Relaxed surfaces of Al2Na3H9 (P63/m)

Miller indices refer to the conventional cell with roughly a = 8.2 Å, c = 7.0 Å. A slab's termination, or an adsorbate's site, needn't be the most stable one. Unless it was free, the lattice is the bulk crystal's, which may come from another functional.

A (10-11) slab (12 Al, 54 H and 18 Na atoms), relaxed in r2SCAN+rVV10:
84
Lattice="8.2141 0 0 4.107 10.0143 0 0 0 30.5113" pbc="T T F"
H 7.128 0.16 7.5
H 4.945 4.056 8.194
H 5.36 9.025 8.295
Na 6.422 2.19 8.447
Al 12.061 9.626 8.828
Na 4.891 6.798 8.897
H 8.661 1.288 9.045
H 2.484 3.276 9.006
H 11.371 8.157 9.251
Na 2.552 1.013 9.455
Al 4.001 3.71 9.555
H 4.566 2.115 9.823
H 3.473 5.41 9.771
H 6.751 0.479 9.907
H 7.481 2.816 10.482
H 5.336 4.45 10.579
H 4.641 9.64 10.558
Al 8.09 1.254 10.772
Na 9.413 4.094 11.082
H 3.348 3.739 11.285
H 4.958 6.797 11.257
H 1.383 1.758 11.375
Al 4.071 5.354 11.475
Na 11.44 8.396 11.726
H 2.628 6.066 11.993
H 7.318 0.962 12.238
Na 6.021 3.078 12.203
H 7.577 4.883 12.436
H 4.693 4.936 12.994
Na 6.213 6.814 13.3
H 4.98 8.866 13.326
H 9.656 3.781 13.461
Na 0.838 1.478 13.719
Al 8.193 4.474 13.959
H 8.906 6.117 14.099
H 10.843 8.14 14.058
H 7.318 3.047 14.215
Na 2.831 5.773 14.338
Al 4.106 8.583 14.747
H 6.91 5.399 14.815
H 7.639 0.271 14.862
H 4.692 7.034 15.088
H 7.63 7.758 15.423
H 8.789 4.506 15.65
H 5.411 9.393 15.696
Al 8.215 6.208 15.764
Na 9.49 9.019 16.173
H 0.896 1.731 16.296
H 11.629 8.675 16.412
H 9.692 6.651 16.453
Al 8.235 0.304 16.552
Na 7.376 3.299 16.792
H 6.772 0.996 17.05
H 7.341 5.925 17.186
Na 6.108 7.978 17.211
H 7.628 9.856 17.517
H 4.744 9.909 18.075
Na 2.193 1.7 18.309
H 9.111 3.815 18.274
H 9.693 8.725 18.519
Na 9.095 6.395 18.786
Al 8.25 9.438 19.037
H 6.831 3.019 19.136
H 4.866 1.039 19.226
H 7.363 7.995 19.254
Na 7.015 0.683 19.43
Al 8.338 3.524 19.74
H 2.878 0.328 19.932
H 8.947 1.962 20.03
H 7.68 5.152 19.953
H 9.678 4.299 20.604
H 3.648 2.663 20.688
H 8.848 9.381 20.74
Al 4.213 1.068 20.956
Na 5.662 3.764 21.057
H 9.164 6.635 21.26
H 5.73 1.501 21.505
H 7.767 3.489 21.466
Na 7.43 7.994 21.614
Al 8.474 5.166 21.684
Na 1.793 2.588 22.064
H 6.961 5.766 22.216
H 3.269 0.722 22.318
H 9.3 4.617 23.011

A (20-21) slab (16 Al, 72 H and 24 Na atoms), relaxed in r2SCAN+rVV10 with the first 48 atoms held:
112
Lattice="8.2141 0 0 4.107 15.7904 0 0 0 28.8752" pbc="T T F"
H 7.343 3.892 11.939
Al 4.107 11.974 12.022
H 8.917 9.365 12.146
H 9.685 6.958 12.322
Na 7.349 1.329 12.425
H 4.978 15.477 12.45
Na 2.844 9.165 12.541
Al 8.214 7.76 12.551
H 5.398 13.061 12.645
H 7.614 11.332 12.84
H 4.707 10.634 12.86
H 6.923 8.906 13.055
Al 4.107 14.207 13.148
H 7.343 6.49 13.25
Na 9.477 12.801 13.159
Na 9.08 4.847 13.275
H 10.85 15.008 13.378
H 3.404 12.602 13.554
Al 8.214 9.992 13.678
H 0.871 2.284 13.761
H 8.802 8.357 14.142
H 9.685 10.653 14.186
H 7.614 13.93 14.151
Na 2.129 0.343 14.378
Na 6.085 12.126 14.497
H 6.743 1.816 14.689
H 7.626 4.112 14.733
H 4.707 14.329 14.724
H 7.343 10.185 15.114
Al 8.214 2.477 15.197
H 8.917 15.657 15.322
H 9.685 13.251 15.497
H 9.085 5.979 15.625
Na 7.349 7.622 15.6
Al 8.214 14.053 15.727
Na 11.058 15.458 15.716
H 1.291 3.563 15.82
H 0.6 1.137 16.035
H 3.507 1.835 16.015
H 6.923 15.199 16.23
Na 5.37 3.304 16.334
Al 8.214 4.709 16.324
H 7.343 12.783 16.425
Na 9.08 11.14 16.45
H 6.743 5.511 16.554
H 7.511 3.105 16.729
Al 4.107 0.495 16.853
H 9.085 8.577 16.936
H 4.977 5.316 7.278
H 7.225 1.567 7.766
Na 6.462 3.848 8.027
H 2.543 5.043 8.314
H 3.549 7.334 8.251
Al 4.072 5.654 8.629
H 1.306 0.712 8.95
H 8.773 3.121 8.895
Al 8.013 1.495 9.218
H 4.933 9.225 9.316
Na 2.665 3.102 9.429
H 5.399 6.71 9.363
Na 3.262 10.621 9.447
H 4.624 4.274 9.548
H 7.58 5.066 9.716
H 6.824 2.672 9.917
Na 9.478 6.483 9.91
Al 4.114 7.832 9.862
H 7.289 0.243 10.094
H 2.619 8.649 10.162
H 3.401 6.272 10.26
Na 4.981 14.758 10.302
Al 8.164 3.682 10.503
H 4.918 11.809 10.53
H 0.566 2.052 10.877
H 1.442 4.341 10.977
H 7.606 7.659 10.981
Na 6.226 9.697 11.161
Na 6.032 5.838 11.26
H 4.682 7.962 11.481
H 10.84 11.326 11.521
H 11.745 13.621 11.54
H 8.79 14.638 17.335
H 5.588 1.143 17.354
H 3.532 4.507 17.394
Na 2.183 6.631 17.615
Na 1.988 2.773 17.714
H 8.822 4.81 17.895
H 6.772 8.128 17.898
H 7.648 10.417 17.998
H 3.296 0.66 18.345
Al 8.264 8.787 18.372
H 4.813 6.197 18.615
Na 7.34 13.501 18.573
H 5.595 3.82 18.713
H 9.139 12.227 18.781
Al 4.1 4.637 19.013
Na 6.95 5.986 18.966
H 9.604 9.797 18.958
H 8.848 7.403 19.159
H 3.59 8.195 19.328
Na 4.952 1.848 19.428
Na 5.549 9.367 19.447
H 2.815 5.759 19.512
H 3.281 3.244 19.559
Al 8.416 10.974 19.657
H 6.908 11.758 19.926
H 7.655 9.348 19.98
Al 4.142 6.815 20.246
H 4.665 5.135 20.624
H 5.671 7.426 20.561
Na 9.966 8.622 20.848
H 9.203 10.903 21.11
H 3.238 7.153 21.597

A (31-41) slab (24 Al, 108 H and 36 Na atoms), relaxed in r2SCAN+rVV10 with the first 72 atoms held:
168
Lattice="10.8238 0 0 0.17 20.0279 0 0 0 27.9237" pbc="T T F"
Na 10.526 15.879 11.513
H 10.052 5.459 11.641
H 4.3 12.17 11.629
Al 2.798 15.48 11.607
H 10.729 3.1 11.81
Na 7.546 8.077 11.773
H 6.238 18.853 11.798
H 3.901 19.622 11.805
H 10.21 0.379 12.319
H 7.873 1.148 12.325
H 3.381 16.901 12.314
Na 6.565 11.924 12.351
Al 0.488 4.521 12.517
H 9.811 7.831 12.495
H 4.059 14.542 12.482
Na 3.585 4.122 12.61
H 1.604 15.106 12.745
Na 8.34 3.449 12.796
Al 10.66 18.707 12.833
H 8.867 18.831 12.809
H 3.372 1.761 12.914
H 8.034 6.036 12.925
H 5.978 3.213 13.11
H 1.486 18.966 13.099
Na 1.011 1.525 13.227
H 0.654 6.17 13.215
Al 9.684 6.295 13.191
H 7.916 9.895 13.279
Na 5.766 0.852 13.413
Al 8.862 0.453 13.507
H 5.462 10.46 13.541
H 10.533 17.171 13.529
H 1.477 3.826 13.698
H 9.964 4.595 13.705
H 6.139 8.101 13.71
Na 2.956 13.077 13.673
H 9.445 1.874 14.214
H 5.62 5.379 14.219
H 3.283 6.149 14.225
Na 1.974 16.925 14.251
Al 6.722 9.522 14.417
H 5.221 12.831 14.395
H 10.292 19.542 14.382
Na 9.818 9.123 14.51
H 7.668 0.079 14.644
Al 5.9 3.679 14.733
H 4.106 3.804 14.709
Na 3.749 8.449 14.696
H 9.606 6.762 14.814
H 3.444 11.037 14.825
H 7.55 3.938 14.998
H 1.388 8.213 15.01
Na 7.244 6.526 15.127
H 6.887 11.171 15.114
Al 5.094 11.296 15.091
H 3.326 14.896 15.179
Na 1.176 5.852 15.313
H 5.773 2.143 15.429
Al 4.272 5.453 15.407
H 0.872 15.46 15.441
H 7.711 8.826 15.598
H 5.374 9.595 15.605
H 1.549 13.101 15.61
Na 9.189 18.078 15.573
H 4.855 6.874 16.114
H 1.03 10.38 16.119
H 9.516 11.149 16.125
Na 8.038 1.897 16.151
H 5.532 4.515 16.282
Al 2.132 14.522 16.316
H 0.631 17.832 16.295
Na 5.228 14.123 16.41
H 9.307 8.122 7.442
H 0.395 14.694 7.557
H 8.702 15.442 7.758
H 9.236 13.018 8.075
Na 6.218 18.006 8.215
H 8.645 10.38 8.487
H 6.228 11.134 8.594
Al 9.935 14.434 8.591
H 8.363 17.821 8.7
Al 9.033 8.662 8.937
Na 7.022 13.355 8.894
Na 2.077 14.517 8.883
H 7.187 8.726 8.954
H 6.654 15.992 9.074
H 4.267 13.158 9.263
Al 8.352 16.237 9.306
H 10.133 16.09 9.37
H 10.683 9.177 9.471
H 6.487 19.809 9.465
Al 7.297 10.336 9.647
Na 10.001 11.551 9.647
H 3.837 0.475 9.712
Na 4.426 10.912 9.741
H 8.982 7.272 9.9
H 10.897 13.705 9.866
H 8.575 14.565 9.855
H 4.666 18.109 9.916
Na 1.337 2.961 10.09
H 7.814 11.81 10.409
H 4.107 15.381 10.367
H 1.812 16.186 10.439
H 3.465 2.863 10.641
H 8.576 9.558 10.561
Al 5.263 19.562 10.595
Na 0.153 7.293 10.678
Na 8.37 19.064 10.7
H 6.111 9.972 10.851
Al 4.378 13.688 10.887
H 2.592 13.822 10.924
Na 2.279 18.49 10.902
H 1.809 0.996 11.037
H 6.026 13.925 11.049
H 8.215 16.704 10.958
H 10.749 18.237 11.216
H 5.252 1.176 11.311
Al 3.479 1.292 11.27
H 1.652 4.892 11.32
Na 5.85 16.492 11.255
H 3.109 5.082 16.604
H 10.332 8.798 16.613
Al 1.281 8.682 16.653
H 5.005 11.765 16.708
Na 9.904 13.51 16.669
H 2.951 8.978 16.886
H 9.728 16.078 16.875
Na 2.651 11.512 17.021
H 7.539 13.298 16.966
H 2.338 16.18 17
Al 0.552 16.314 17.037
H 9.473 0.002 17.073
Na 4.607 2.681 17.246
Na 7.384 10.938 17.224
H 1.295 7.112 17.283
Al 10.491 10.44 17.328
H 7.008 0.416 17.362
H 3.118 13.816 17.485
H 7.94 18.192 17.515
H 0.823 14.621 17.557
Na 3.423 7.014 17.834
H 6.602 2.702 18.023
H 0.264 11.893 18.008
H 7.179 15.437 18.069
H 4.857 16.297 18.057
H 0.923 9.499 18.212
Na 0.504 19.09 18.183
Na 5.753 18.451 18.277
Al 8.457 19.666 18.277
H 4.901 0.798 18.453
H 9.267 10.193 18.459
Al 7.402 13.765 18.618
H 5.621 13.912 18.553
H 0.663 16.844 18.661
H 9.1 14.01 18.85
H 8.397 1.248 18.97
Al 6.551 1.313 18.987
Na 2.853 15.485 19.041
Na 8.732 16.647 19.03
H 7.391 12.181 19.224
Al 5.819 15.568 19.333
H 9.526 18.868 19.33
H 7.109 19.622 19.437
Na 9.536 11.996 19.709
H 6.518 16.984 19.848
H 7.052 14.56 20.166
H 4.535 15.308 20.367
H 6.277 1.852 20.481

A (11-20) slab (12 Al, 54 H and 18 Na atoms), relaxed in r2SCAN+rVV10:
84
Lattice="7.0486 0 0 0 14.2272 0 0 0 26.991" pbc="T T F"
H 3.918 2.337 7.666
H 6.655 2.337 7.666
Na 5.286 3.973 8.004
H 5.286 11.643 8.227
H 1.762 3.58 8.306
Na 5.286 0.425 8.36
H 1.762 1.34 8.518
H 0.254 13.089 8.534
H 3.27 13.089 8.534
Na 5.286 9.486 8.801
Al 0.529 2.51 9.055
Al 2.995 2.51 9.055
H 0.218 10.442 9.088
H 3.306 10.442 9.088
Al 4.019 11.967 9.482
Al 6.554 11.967 9.482
H 3.804 3.891 9.694
H 6.769 3.891 9.694
H 3.817 1.358 9.998
H 6.756 1.358 9.998
H 5.286 13.141 9.964
Na 1.762 13.975 10.011
H 5.286 10.959 10.342
H 1.762 2.607 10.356
Na 1.762 10.363 10.804
H 0.316 12.206 10.951
H 3.208 12.206 10.951
Na 5.286 2.649 11.243
Na 1.762 4.546 11.219
H 5.286 4.68 12.077
H 3.845 9.398 12.148
H 6.728 9.398 12.148
Na 5.286 11.347 12.425
H 0.293 5.952 12.538
H 3.231 5.952 12.538
H 0.319 3.394 12.715
H 3.205 3.394 12.715
Na 5.286 7.587 12.771
H 1.762 8.397 12.985
H 1.762 10.629 12.957
Al 4.035 4.708 13.369
Al 6.538 4.708 13.369
Al 0.51 9.519 13.622
Al 3.014 9.519 13.622
H 5.286 3.598 14.034
H 5.286 5.83 14.006
Na 1.762 6.64 14.22
H 3.844 10.833 14.276
H 6.729 10.833 14.276
H 3.817 8.275 14.453
H 6.756 8.275 14.453
Na 1.762 2.88 14.566
H 0.32 4.829 14.843
H 3.204 4.829 14.843
H 1.762 9.548 14.914
Na 1.762 11.579 15.748
Na 5.286 9.681 15.772
H 3.84 2.021 16.04
H 6.733 2.021 16.04
Na 5.286 3.864 16.187
H 1.762 3.268 16.649
H 5.286 11.621 16.635
Na 5.286 0.252 16.98
H 1.762 1.087 17.027
H 0.292 12.869 16.993
H 3.232 12.869 16.993
H 0.28 10.336 17.297
H 3.245 10.336 17.297
Al 0.494 2.26 17.509
Al 3.03 2.26 17.509
H 3.743 3.785 17.903
H 6.83 3.785 17.903
Al 4.053 11.717 17.935
Al 6.52 11.717 17.935
Na 1.762 4.741 18.19
H 3.778 1.138 18.457
H 6.795 1.138 18.457
H 5.286 12.887 18.473
Na 1.762 13.803 18.631
H 5.286 10.647 18.685
H 1.762 2.584 18.764
Na 1.762 10.254 18.987
H 0.394 11.89 19.325
H 3.13 11.89 19.325

A (10-10) slab (12 Al, 54 H and 18 Na atoms), relaxed in r2SCAN+rVV10 with the first 30 atoms held:
84
Lattice="7.0486 0 0 0 8.2141 0 0 0 35.3347" pbc="T T F"
Na 1.762 7.349 13.698
Na 5.286 0.866 14.524
H 1.762 0.588 15.33
H 3.831 7.343 15.286
H 6.741 7.343 15.286
H 3.831 1.471 16.326
H 6.741 1.471 16.326
Al 0.512 0 16.482
Al 3.012 0 16.482
H 1.762 6.923 16.548
Na 5.286 6.085 16.711
Na 1.762 2.844 17.124
H 0.307 4.707 17.501
H 3.217 4.707 17.501
H 1.762 0.703 17.566
H 5.286 3.404 17.768
H 3.831 7.614 17.834
H 6.741 7.614 17.834
Na 5.286 1.263 18.21
Na 1.762 6.236 18.623
H 5.286 5.398 18.786
Al 4.036 4.107 18.853
Al 6.537 4.107 18.853
H 0.307 2.636 19.009
H 3.217 2.636 19.009
H 5.286 3.519 20.004
H 0.307 4.978 20.049
H 3.217 4.978 20.049
Na 1.762 3.241 20.811
Na 5.286 4.973 21.637
Na 5.286 4.937 7.609
H 3.925 3.263 8.077
H 6.648 3.263 8.077
H 1.762 4.649 8.052
H 3.804 5.578 9.138
H 6.769 5.578 9.138
Al 0.528 4.071 9.226
Al 2.997 4.071 9.226
H 1.762 2.777 9.308
Na 5.286 1.96 9.567
Na 1.762 6.923 9.992
H 1.762 4.778 10.318
H 0.305 0.563 10.363
H 3.219 0.563 10.363
H 3.816 3.494 10.602
H 6.756 3.494 10.602
H 5.286 7.468 10.643
Na 5.286 5.322 11.061
Na 1.762 2.112 11.41
H 5.286 1.266 11.638
Al 4.035 8.187 11.721
Al 6.538 8.187 11.721
H 0.308 6.715 11.888
H 3.216 6.715 11.888
H 0.31 0.857 12.906
H 3.215 0.857 12.906
H 5.286 7.616 12.882
H 3.834 3.25 22.428
H 6.739 3.25 22.428
H 1.762 4.705 22.452
H 3.832 5.606 23.447
H 6.74 5.606 23.447
Al 0.511 4.134 23.613
Al 3.014 4.134 23.613
H 1.762 2.841 23.697
Na 5.286 1.995 23.925
Na 1.762 6.999 24.274
H 0.292 0.613 24.732
H 3.232 0.613 24.732
H 1.762 4.853 24.691
H 3.829 3.545 24.972
H 6.744 3.545 24.972
H 5.286 7.543 25.017
Na 5.286 5.398 25.342
Na 1.762 2.147 25.767
H 5.286 1.33 26.027
Al 4.052 0.036 26.109
Al 6.521 0.036 26.109
H 0.279 6.743 26.196
H 3.245 6.743 26.196
H 0.401 0.844 27.258
H 3.124 0.844 27.258
H 5.286 7.672 27.282
Na 1.762 7.384 27.726
